Tetragonal Na2SeI4 from first principles

This crystal was built from K2SeI4 (I4/mmm; itself a constructed crystal) by replacing K by Na.

How was it computed?
Our DFT code relaxed the cell in r2SCAN, with our DFT code's soft PAW datasets, plane waves to 500 eV, Gaussian smearing of 0.02 eV. A copy was also relaxed with the hybrid HSE06 (VASP) and PBEsol (VASP).

Computing times, on virtual CPUs of a shared AMD EPYC server
Method | k-points | One run
r2SCAN (our DFT code) | 4×4×4 | 30 s on 1 CPU
PBEsol (VASP) | 4×4×4 | not given
LAK (VASP) | 4×4×4 | not given
DSH (VASP) | 2×2×2 | not given
HSE06 (VASP) | 2×2×2 | not given
One run is the wall time to compute the 7-atom cell from scratch, at fixed geometry with those k-points, plus any analysis of its bands, orbitals and charges, which differs between methods. One run of DSH (VASP) leaves out the run for its permittivity. Semilocal runs correct the energies, forces and stresses of HSE06 (VASP) for a coarse k-mesh, and a single run's time leaves them out.

A machine-learned potential finds that this structure, once disturbed, distorts and gains at least 39 meV per atom. Spin-orbit coupling is left out of the properties listed below, though the crystal holds I. The formation energy's elemental references include the I2 molecule. The HSE06 k-mesh is coarse, which can put its gap about 0.05 eV off.

Where are the atoms?
Tetragonal, I4/mmm (No. 139), with a = 7.925 Å, c = 8.460 Å
Na 4d (0, 1/2, 1/4)
Se 2a (0, 0, 0)
I 8h (0.250, 0.250, 0)

What does the calculation predict?
Band gap (eV): r2SCAN gives 1.48, HSE06 gives 2.24, PBEsol gives 1.18
Formation energy (eV/atom): r2SCAN gives −0.881, HSE06 gives −0.777, PBEsol gives −0.825
Volume per atom (Å³): r2SCAN gives 37.95, HSE06 gives 38.25, PBEsol gives 36.06
Mean static permittivity: PBEsol gives 18.5
Harmonic-mean electron mass (m_e): PBEsol gives 0.354

In r2SCAN the gap is indirect; the valence edge is mainly I p and Se p; the conduction edge is mainly Se p and I p. The hybrid DSH in the program VASP disagrees on the band gap, giving 2.83 eV. r2SCAN+D4 in our DFT code has no result, as its dispersion term jumps near this geometry.

What is known of its stability?
At 0 K, r2SCAN finds it unstable, with imaginary vibration at the zone centre (down to 45i cm⁻¹).